Relaxed structures from a DFT study of interstitial Zn at the 90° Shockley partial in Si (Fd-3m)

They can include metastable forms and reference structures, such as a clean host or a free molecule. Learned potentials proposed many of the starting structures, and made any amorphous part.

The defect in the dipole's cell (Si576Zn, charge +1, net moment 1 μB), relaxed in r2SCAN:
577
Lattice="18.8602 -18.9094 0.0129 21.0645 18.9094 -0.0214 0 0 15.3992" pbc="T T T"
Si 19.643 -16.152 0.026
Si 21.829 -15.352 0.023
Si 15.071 -12.995 0.021
Si 21.733 -12.997 0.015
Si 17.293 -12.202 0.021
Si 23.917 -12.173 0.012
Si 10.549 -9.867 0.021
Si 17.259 -9.837 0.014
Si 23.883 -9.835 0.005
Si 19.484 -9.054 0.011
Si 19.512 -6.693 0.009
Si 28.297 -6.002 0.01
Si 8.258 -5.885 0.012
Si 15.066 -5.897 0.005
Si 21.739 -5.905 0.002
Si 28.314 -3.679 0.004
Si 8.185 -3.511 0.001
Si 15.163 -3.531 0.003
Si 21.839 -3.546 0
Si 3.684 -2.758 0.024
Si 17.435 -2.756 0.001
Si 17.727 -0.406 0.009
Si 36.688 -0.408 0.003
Si 1.096 0.397 0.04
Si 20.251 2.747 0.001
Si 34.011 2.719 0.021
Si 7.34 2.789 0.003
Si 13.741 2.894 0.015
Si 22.5 3.544 -0.002
Si 29.311 3.453 0.008
Si 36.228 3.55 0.015
Si 15.949 3.607 0.004
Si 29.355 5.845 0.008
Si 16.012 5.942 0.005
Si 22.612 5.902 0
Si 31.61 6.64 0.005
Si 18.223 6.709 0
Si 24.856 6.678 0.001
Si 24.89 9.045 0.002
Si 18.248 9.054 0.002
Si 13.844 9.824 0.018
Si 20.455 9.848 -0.002
Si 27.125 9.829 0.013
Si 13.825 12.16 0.037
Si 20.424 12.203 -0.001
Si 27.102 12.204 0.003
Si 16.026 12.924 -0.013
Si 22.632 12.993 -0.002
Si 22.541 15.352 -0.001
Si 18.116 16.138 -0.002
Si 30.5 -2.919 0.093
Si 3.358 -0.399 0.087
Si 7.632 0.427 0.074
Si 30.333 -0.608 0.247
Si 13.344 0.613 0.262
Si 11.132 0.617 1.256
Si 11.717 -3.425 1.807
Si 10.576 2.868 1.76
Si 18.425 -12.987 1.943
Si 25.023 -12.961 1.923
Si 13.9 -12.257 1.946
Si 20.631 -12.198 1.939
Si 13.891 -9.863 1.934
Si 20.593 -9.843 1.933
Si 27.183 -9.822 1.902
Si 16.131 -9.063 1.941
Si 29.405 -9.106 1.922
Si 9.429 -9.042 1.945
Si 22.8 -9.047 1.932
Si 29.392 -6.787 1.923
Si 16.161 -6.687 1.941
Si 22.82 -6.697 1.929
Si 9.433 -6.637 1.932
Si 18.408 -5.908 1.935
Si 25.034 -5.919 1.918
Si 11.685 -5.825 1.871
Si 25.108 -3.567 1.916
Si 18.509 -3.545 1.937
Si 33.834 -2.924 1.94
Si 20.759 -2.753 1.924
Si 27.326 -2.806 1.921
Si 14.053 -2.702 1.907
Si 33.685 -0.599 1.93
Si 21.023 -0.4 1.908
Si 27.46 -0.442 1.866
Si 23.289 0.393 1.855
Si 37.732 0.407 1.934
Si 23.606 2.74 1.913
Si 4.077 2.76 1.938
Si 16.961 2.756 1.933
Si 32.753 3.372 1.947
Si 19.187 3.546 1.929
Si 25.899 3.492 1.904
Si 6.228 3.607 1.907
Si 12.71 3.729 1.919
Si 32.723 5.795 1.933
Si 19.293 5.901 1.926
Si 25.982 5.869 1.916
Si 12.733 6.037 1.927
Si 14.946 6.741 1.93
Si 21.517 6.697 1.924
Si 8.341 6.765 1.861
Si 28.264 9.031 1.936
Si 14.952 9.069 1.939
Si 21.554 9.057 1.926
Si 17.154 9.842 1.928
Si 23.778 9.846 1.925
Si 17.124 12.183 1.928
Si 23.756 12.21 1.926
Si 19.314 12.988 1.926
Si 25.979 13.008 1.928
Si 19.221 15.339 1.925
Si 21.406 16.143 1.923
Si 21.098 18.503 1.933
Si 16.332 -16.143 1.953
Si 18.532 -15.343 1.952
Si 31.585 -6.015 1.999
Si 31.616 -3.676 2.009
Si 4.836 -3.535 1.953
Si 7.059 -2.707 1.959
Si 14.523 -0.374 2.007
Si 4.486 0.414 2.008
Si 16.738 0.402 1.957
Si 30.377 2.708 1.993
Si 28.244 6.631 1.953
Si 6.797 -0.34 2.111
Si 29.591 0.475 2.236
Zn 31.497 -0.964 2.501
Si 11.23 -0.342 3.463
Si 9.467 3.682 3.695
Si 26.09 -9.067 3.834
Si 12.774 -9.032 3.85
Si 26.09 -6.737 3.841
Si 12.789 -6.633 3.826
Si 28.31 -6.035 3.842
Si 28.325 -3.722 3.823
Si 21.832 -3.554 3.847
Si 24.056 -2.764 3.842
Si 10.657 -2.649 3.755
Si 24.234 -0.409 3.828
Si 26.435 0.38 3.782
Si 13.682 2.782 3.825
Si 22.512 3.542 3.839
Si 22.623 5.906 3.844
Si 9.449 6.007 3.763
Si 18.205 6.686 3.85
Si 24.869 6.685 3.839
Si 11.642 6.77 3.849
Si 18.238 9.036 3.85
Si 24.907 9.06 3.844
Si 27.145 12.253 3.848
Si 22.525 15.341 3.85
Si 19.653 -16.144 3.878
Si 21.837 -15.341 3.875
Si 15.079 -12.999 3.867
Si 21.736 -12.99 3.865
Si 17.299 -12.205 3.867
Si 23.928 -12.193 3.857
Si 10.546 -9.871 3.865
Si 17.264 -9.843 3.862
Si 23.89 -9.849 3.853
Si 19.487 -9.059 3.858
Si 19.513 -6.7 3.855
Si 15.05 -5.871 3.864
Si 21.736 -5.908 3.853
Si 8.321 -5.804 3.866
Si 34.853 -3.643 3.904
Si 15.122 -3.494 3.868
Si 8.31 -3.389 3.857
Si 3.66 -2.766 3.87
Si 17.414 -2.743 3.863
Si 3.343 -0.405 3.877
Si 17.709 -0.393 3.918
Si 36.747 -0.403 3.892
Si 1.113 0.406 3.861
Si 13.426 0.425 3.9
Si 19.977 0.397 3.868
Si 34.52 0.383 3.858
Si 20.262 2.748 3.851
Si 26.966 2.701 3.867
Si 34.026 2.715 3.856
Si 7.295 2.892 3.859
Si 36.239 3.55 3.851
Si 15.897 3.555 3.854
Si 29.35 5.827 3.91
Si 15.989 5.907 3.854
Si 31.607 6.633 3.861
Si 11.638 9.089 3.855
Si 13.852 9.824 3.868
Si 20.445 9.837 3.851
Si 27.147 9.861 3.853
Si 13.844 12.151 3.898
Si 20.416 12.192 3.852
Si 16.038 12.934 3.874
Si 22.623 12.985 3.85
Si 18.139 16.141 3.862
Si 30.476 -2.866 4.003
Si 29.313 3.425 3.968
Si 7.705 0.602 4.127
Si 29.865 -0.581 4.515
Si 9.907 0.607 5.126
Si 27.632 -0.616 5.505
Si 10.444 2.851 5.628
Si 11.707 -3.435 5.739
Si 27.304 -2.905 5.749
Si 8.356 6.749 5.711
Si 16.323 -16.146 5.809
Si 18.525 -15.347 5.805
Si 18.421 -12.991 5.797
Si 25.023 -12.944 5.796
Si 13.945 -12.204 5.79
Si 20.629 -12.203 5.792
Si 13.914 -9.829 5.774
Si 20.588 -9.849 5.786
Si 27.193 -9.827 5.755
Si 22.796 -9.059 5.777
Si 29.399 -9.062 5.786
Si 9.427 -9.048 5.791
Si 16.149 -9.047 5.784
Si 16.175 -6.681 5.779
Si 22.812 -6.714 5.776
Si 29.396 -6.738 5.792
Si 9.432 -6.646 5.787
Si 31.599 -5.989 5.827
Si 18.419 -5.906 5.78
Si 25.024 -5.946 5.768
Si 11.678 -5.832 5.764
Si 4.82 -3.552 5.786
Si 25.086 -3.612 5.763
Si 18.521 -3.548 5.777
Si 20.769 -2.753 5.775
Si 33.735 -2.792 5.787
Si 7.028 -2.709 5.774
Si 14.013 -2.696 5.817
Si 21.034 -0.402 5.79
Si 33.468 -0.429 5.753
Si 4.321 0.408 5.832
Si 16.579 0.408 5.843
Si 23.262 0.409 5.774
Si 37.808 0.417 5.8
Si 4.082 2.773 5.789
Si 16.948 2.75 5.781
Si 23.585 2.755 5.775
Si 19.182 3.539 5.773
Si 25.86 3.531 5.774
Si 32.872 3.512 5.797
Si 6.238 3.63 5.803
Si 12.656 3.583 5.753
Si 12.702 5.927 5.759
Si 19.291 5.898 5.774
Si 25.965 5.897 5.774
Si 32.788 5.885 5.781
Si 14.912 6.699 5.778
Si 21.518 6.689 5.771
Si 28.221 6.668 5.804
Si 14.935 9.04 5.79
Si 21.553 9.048 5.774
Si 28.255 9.053 5.784
Si 17.147 9.806 5.78
Si 23.779 9.833 5.772
Si 17.132 12.144 5.786
Si 23.751 12.198 5.772
Si 19.315 12.98 5.781
Si 25.971 12.994 5.772
Si 19.235 15.335 5.785
Si 21.42 16.144 5.783
Si 21.177 18.512 5.796
Si 31.606 -3.662 5.882
Si 6.529 -0.375 5.887
Si 14.258 -0.334 5.946
Si 30.644 2.684 5.868
Si 31.264 0.377 6.134
Si 9.812 -0.374 7.31
Si 26.739 0.342 7.526
Si 10.407 -2.682 7.597
Si 24.424 -0.411 7.627
Si 9.463 3.676 7.587
Si 9.44 5.999 7.638
Si 19.653 -16.147 7.733
Si 21.838 -15.344 7.727
Si 15.074 -12.993 7.722
Si 21.742 -12.988 7.717
Si 17.296 -12.2 7.721
Si 23.926 -12.16 7.712
Si 10.547 -9.863 7.718
Si 17.261 -9.835 7.714
Si 23.898 -9.819 7.706
Si 12.783 -9.052 7.7
Si 19.487 -9.051 7.711
Si 26.105 -9.038 7.68
Si 12.811 -6.667 7.676
Si 19.514 -6.692 7.709
Si 26.124 -6.699 7.692
Si 8.258 -5.884 7.711
Si 15.066 -5.896 7.705
Si 21.742 -5.903 7.702
Si 28.337 -5.932 7.711
Si 28.387 -3.587 7.714
Si 34.821 -3.635 7.695
Si 8.185 -3.511 7.701
Si 15.162 -3.53 7.703
Si 21.846 -3.545 7.699
Si 3.687 -2.758 7.73
Si 17.434 -2.756 7.702
Si 24.083 -2.754 7.686
Si 17.725 -0.406 7.712
Si 36.742 -0.411 7.698
Si 19.959 0.4 7.695
Si 34.528 0.37 7.659
Si 20.25 2.748 7.702
Si 27.017 2.699 7.654
Si 34.024 2.707 7.728
Si 7.34 2.79 7.703
Si 13.741 2.893 7.714
Si 29.329 3.437 7.723
Si 22.499 3.546 7.701
Si 15.948 3.608 7.703
Si 36.234 3.553 7.718
Si 29.36 5.834 7.71
Si 16.011 5.944 7.704
Si 22.611 5.904 7.701
Si 31.608 6.645 7.701
Si 11.644 6.74 7.677
Si 18.223 6.707 7.702
Si 24.856 6.678 7.703
Si 24.89 9.045 7.702
Si 11.641 9.063 7.682
Si 18.249 9.051 7.708
Si 13.846 9.829 7.714
Si 20.456 9.846 7.701
Si 27.125 9.83 7.711
Si 13.826 12.163 7.743
Si 20.426 12.2 7.706
Si 27.102 12.205 7.702
Si 16.023 12.939 7.692
Si 22.635 12.991 7.702
Si 22.545 15.349 7.707
Si 18.117 16.134 7.701
Si 30.598 -2.844 7.83
Si 3.378 -0.397 7.806
Si 1.128 0.404 7.775
Si 7.63 0.427 7.776
Si 13.343 0.612 7.961
Si 31.147 -0.603 8.329
Si 11.131 0.616 8.955
Si 33.332 -0.604 9.403
Si 11.717 -3.425 9.506
Si 10.576 2.867 9.459
Si 18.424 -12.988 9.644
Si 25.024 -12.96 9.623
Si 13.897 -12.253 9.643
Si 20.631 -12.198 9.639
Si 13.891 -9.861 9.632
Si 20.595 -9.842 9.632
Si 27.184 -9.822 9.601
Si 16.131 -9.062 9.64
Si 29.401 -9.1 9.618
Si 9.429 -9.04 9.643
Si 22.803 -9.043 9.631
Si 29.397 -6.781 9.621
Si 16.162 -6.686 9.64
Si 22.828 -6.694 9.626
Si 9.433 -6.636 9.631
Si 18.409 -5.907 9.634
Si 25.043 -5.911 9.616
Si 11.684 -5.824 9.57
Si 25.132 -3.559 9.614
Si 18.512 -3.544 9.635
Si 33.748 -2.896 9.632
Si 20.764 -2.753 9.622
Si 27.347 -2.785 9.635
Si 14.052 -2.702 9.607
Si 21.034 -0.401 9.608
Si 27.586 -0.427 9.556
Si 23.305 0.391 9.559
Si 23.612 2.74 9.61
Si 4.081 2.76 9.642
Si 16.96 2.758 9.633
Si 32.733 3.388 9.635
Si 19.186 3.546 9.63
Si 25.906 3.49 9.606
Si 6.23 3.608 9.608
Si 12.71 3.729 9.618
Si 32.72 5.803 9.624
Si 19.294 5.899 9.627
Si 25.984 5.868 9.615
Si 12.733 6.036 9.625
Si 28.245 6.634 9.648
Si 14.946 6.742 9.629
Si 21.517 6.697 9.626
Si 8.341 6.766 9.559
Si 28.264 9.032 9.633
Si 14.95 9.07 9.637
Si 21.554 9.056 9.628
Si 17.151 9.847 9.629
Si 23.779 9.844 9.626
Si 17.116 12.189 9.632
Si 23.758 12.208 9.629
Si 19.309 12.987 9.629
Si 25.98 13.007 9.629
Si 19.213 15.337 9.629
Si 21.4 16.142 9.627
Si 21.087 18.501 9.647
Si 16.329 -16.147 9.656
Si 18.529 -15.344 9.654
Si 31.589 -6.017 9.705
Si 4.838 -3.536 9.656
Si 7.061 -2.707 9.661
Si 14.521 -0.374 9.708
Si 4.496 0.415 9.722
Si 16.735 0.403 9.658
Si 37.713 0.402 9.65
Si 30.378 2.658 9.707
Si 31.577 -3.695 9.757
Si 6.804 -0.34 9.817
Si 29.781 0.356 9.944
Si 11.23 -0.342 11.162
Si 34.245 0.333 11.431
Si 9.469 3.681 11.395
Si 26.084 -9.073 11.532
Si 12.774 -9.031 11.548
Si 26.084 -6.746 11.54
Si 12.789 -6.631 11.525
Si 28.299 -6.045 11.538
Si 21.737 -5.907 11.549
Si 28.323 -3.738 11.538
Si 21.839 -3.552 11.543
Si 24.064 -2.76 11.534
Si 10.658 -2.649 11.455
Si 24.285 -0.407 11.515
Si 36.563 -0.419 11.518
Si 26.506 0.364 11.466
Si 20.265 2.747 11.549
Si 33.985 2.703 11.537
Si 13.681 2.783 11.525
Si 22.515 3.541 11.536
Si 36.21 3.531 11.545
Si 22.624 5.904 11.543
Si 9.449 6.005 11.461
Si 18.205 6.686 11.549
Si 24.871 6.684 11.537
Si 11.641 6.768 11.546
Si 18.236 9.035 11.548
Si 11.635 9.087 11.549
Si 24.909 9.059 11.544
Si 27.147 12.252 11.548
Si 22.523 15.34 11.549
Si 19.648 -16.148 11.579
Si 21.834 -15.344 11.576
Si 15.063 -13.012 11.563
Si 21.733 -12.994 11.564
Si 17.287 -12.215 11.565
Si 23.925 -12.197 11.557
Si 10.546 -9.868 11.564
Si 23.885 -9.854 11.552
Si 17.259 -9.85 11.56
Si 19.484 -9.062 11.557
Si 19.514 -6.702 11.553
Si 15.051 -5.87 11.563
Si 8.322 -5.806 11.566
Si 34.81 -3.612 11.587
Si 15.123 -3.493 11.568
Si 8.312 -3.391 11.558
Si 3.658 -2.767 11.57
Si 17.415 -2.743 11.561
Si 3.335 -0.408 11.582
Si 17.711 -0.393 11.616
Si 1.099 0.402 11.569
Si 13.425 0.426 11.599
Si 19.98 0.397 11.564
Si 26.975 2.695 11.565
Si 7.297 2.89 11.559
Si 29.306 3.438 11.648
Si 15.896 3.556 11.553
Si 29.35 5.833 11.602
Si 15.988 5.909 11.554
Si 31.605 6.638 11.554
Si 13.851 9.815 11.57
Si 20.443 9.838 11.552
Si 27.148 9.861 11.551
Si 13.835 12.138 11.598
Si 20.413 12.194 11.553
Si 16.014 12.954 11.565
Si 22.621 12.984 11.55
Si 18.104 16.144 11.552
Si 30.456 -2.866 11.674
Si 7.711 0.602 11.83
Si 29.889 -0.61 12.123
Si 9.911 0.608 12.828
Si 27.702 -0.623 13.212
Si 10.446 2.852 13.328
Si 11.708 -3.435 13.439
Si 27.288 -2.907 13.443
Si 37.682 0.394 13.444
Si 8.354 6.742 13.41
Si 16.298 -16.155 13.497
Si 18.507 -15.358 13.501
Si 18.41 -12.999 13.494
Si 25.02 -12.948 13.495
Si 13.941 -12.205 13.488
Si 20.619 -12.21 13.49
Si 20.582 -9.855 13.485
Si 13.913 -9.83 13.472
Si 27.187 -9.836 13.452
Si 22.789 -9.064 13.476
Si 29.394 -9.077 13.483
Si 9.428 -9.049 13.492
Si 16.148 -9.048 13.482
Si 29.383 -6.758 13.485
Si 16.176 -6.681 13.477
Si 22.806 -6.717 13.474
Si 9.433 -6.648 13.488
Si 31.585 -6.004 13.527
Si 18.42 -5.906 13.477
Si 25.016 -5.948 13.463
Si 11.679 -5.833 13.464
Si 31.558 -3.68 13.55
Si 4.821 -3.553 13.485
Si 25.077 -3.611 13.462
Si 18.523 -3.548 13.474
Si 20.772 -2.753 13.47
Si 33.691 -2.807 13.498
Si 7.029 -2.711 13.474
Si 14.014 -2.695 13.516
Si 33.389 -0.452 13.467
Si 21.044 -0.403 13.48
Si 4.324 0.406 13.528
Si 16.579 0.409 13.541
Si 23.276 0.406 13.453
Si 30.62 2.714 13.549
Si 4.08 2.77 13.487
Si 16.948 2.751 13.48
Si 23.588 2.754 13.471
Si 19.183 3.539 13.471
Si 25.861 3.53 13.466
Si 32.856 3.519 13.486
Si 6.236 3.627 13.502
Si 12.658 3.584 13.453
Si 12.701 5.928 13.458
Si 19.292 5.897 13.473
Si 25.967 5.896 13.473
Si 32.783 5.889 13.477
Si 14.912 6.697 13.48
Si 21.519 6.688 13.469
Si 28.221 6.673 13.497
Si 14.934 9.036 13.492
Si 21.553 9.048 13.472
Si 28.255 9.055 13.483
Si 17.144 9.811 13.473
Si 23.779 9.832 13.471
Si 17.123 12.15 13.469
Si 23.751 12.197 13.471
Si 19.306 12.987 13.476
Si 25.972 12.992 13.472
Si 19.221 15.345 13.473
Si 21.408 16.146 13.474
Si 21.096 18.507 13.467
Si 6.531 -0.376 13.586
Si 14.258 -0.334 13.645
Si 31.2 0.407 13.741
Si 9.814 -0.374 15.011
Si 26.723 0.339 15.198
Si 10.408 -2.682 15.297
Si 24.41 -0.408 15.323
Si 9.463 3.675 15.287
Si 9.439 5.997 15.338
Si 12.784 -9.053 15.4
Si 26.088 -9.065 15.379
Si 12.811 -6.667 15.376
Si 26.088 -6.734 15.391
Si 34.834 -3.655 15.371
Si 24.071 -2.753 15.383
Si 19.963 0.398 15.386
Si 34.455 0.379 15.362
Si 27.006 2.697 15.353
Si 11.644 6.737 15.378
Si 11.64 9.059 15.382
